Relaxed structures from a DFT study of the aqueous cleavage of the Sn-O bond of Sn(OH)3-OGa(OH)2(H2O) (a cluster model of an oxide of In, Ga, Zn or Sn, such as IGZO or ITO) by HF2⁻; 3 further explicit waters

They can include metastable forms and fragments. Learned potentials proposed many of the starting structures.

The reactants' complex (2 F, 1 Ga, 14 H, 10 O and 1 Sn atoms, charge -1, singlet), relaxed in B3LYP-D4 in a continuum of water:
28
pbc="F F F"
O 0.079 1.79 -1.778
Ga 1.579 1.197 -0.724
O 1.748 2.407 0.651
O 3.089 1.001 -1.736
O 0.927 -0.459 -0.092
Sn -1.103 -1.119 0.063
O -3.004 -1.812 0.028
O -1.304 -0.387 -1.84
O -0.306 -2.964 -0.845
F -1.618 2.874 -0.422
F 2.086 -2.591 -0.804
O 0.229 1.57 2.7
O -0.742 -1.847 1.919
O -1.587 0.789 0.946
H -0.607 2.358 -1.219
H 2.674 2.613 0.849
H -2.237 -0.299 -2.092
H 3.02 0.237 -2.329
H -3.26 -2.158 0.897
H 0.749 -2.92 -0.856
H -0.555 -3.76 -0.346
H 0.875 1.888 2.011
H 0.66 0.81 3.12
H -1.65 1.627 0.353
H 0.152 -1.605 2.207
H -0.939 1.038 1.675
H 1.518 -1.24 -0.354
H -0.473 0.96 -1.98

The products' complex (2 F, 1 Ga, 14 H, 10 O and 1 Sn atoms, charge -1, singlet), relaxed in B3LYP-D4 in a continuum of water:
28
pbc="F F F"
O 1.033 1.783 3.683
Ga 0.662 1.642 1.89
O 2.071 1.234 0.747
O -0.184 3.053 1.047
O -0.493 0.089 1.842
Sn 0.601 -1.896 -1.399
O 0.867 0.254 -1.34
O 0.386 -3.918 -1.354
O 0.515 -1.79 -3.427
F -1.441 -1.579 -1.323
F 2.634 -1.929 -1.4
O -1.152 1.971 -1.242
O 0.635 -1.833 0.663
O -2.626 0.124 0.254
H 1.622 2.529 3.87
H 2.692 0.604 1.142
H 0.341 -4.278 -2.253
H -0.875 3.456 1.594
H -1.881 1.438 -0.864
H -2.288 -0.605 -0.328
H 0.764 -0.905 -3.734
H 1.405 0.593 -0.547
H -3.52 -0.13 0.53
H -0.815 2.468 -0.45
H 0.387 -2.692 1.039
H -0.033 -0.725 1.38
H -1.357 0.199 1.35
H 0.05 0.844 -1.368

An intermediate (2 F, 1 Ga, 14 H, 10 O and 1 Sn atoms, charge -1, singlet), relaxed in B3LYP-D4 in a continuum of water:
28
pbc="F F F"
O -0.704 -1.371 -2.144
Ga 1.057 -1.007 -1.48
O 2.26 -0.737 -2.832
O 1.485 -2.412 -0.371
O 0.732 0.584 -0.493
Sn -1.142 1.431 0.168
O -0.343 1.891 1.995
O -1.859 0.856 -1.672
O -0.614 3.292 -0.448
F -2.092 -2.473 -0.493
F -3.021 1.905 0.752
O 2.108 0.901 1.855
O -1.531 -0.548 1.016
O 0.699 -1.568 2.086
H -1.273 -1.947 -1.468
H 2.127 0.124 -3.258
H -2.828 0.802 -1.666
H 2.419 -2.661 -0.435
H -0.81 1.421 2.704
H 2.846 1.475 2.105
H -0.764 3.38 -1.402
H -1.823 -1.301 0.39
H 1.269 1.398 2.064
H 1.283 -0.794 2.217
H -0.711 -0.907 1.476
H 1.414 0.71 0.212
H 1.032 -1.96 1.237
H -1.215 -0.486 -2.115

An intermediate (2 F, 1 Ga, 14 H, 10 O and 1 Sn atoms, charge -1, singlet), relaxed in B3LYP-D4 in a continuum of water:
28
pbc="F F F"
O -1.629 1.577 1.879
Ga -1.209 -0.188 1.462
O -2.181 -0.461 -0.223
O -1.879 -1.454 2.608
O 0.584 -0.299 1.102
Sn 1.691 1.154 0.251
O -0.122 2.397 -0.112
O 2.583 2.558 -0.911
O 2.037 2.08 2.023
F -1.239 1.068 -2.002
F 3.326 -0.036 0.221
O -1.75 -2.952 -0.973
O 1.131 0.157 -1.71
O 0.85 -2.338 -0.561
H -2.581 1.755 1.858
H -2.095 -1.408 -0.555
H 3.411 2.206 -1.272
H -1.257 -2.189 2.715
H -0.621 2.026 -0.904
H -1.848 0.145 -0.969
H 2.563 2.882 1.883
H 1.071 -0.814 -1.541
H -0.767 -2.879 -0.877
H 1.6 -2.921 -0.373
H 0.2 0.451 -1.96
H 0.795 -1.681 0.196
H -1.906 -3.118 -1.915
H -0.759 2.281 0.659
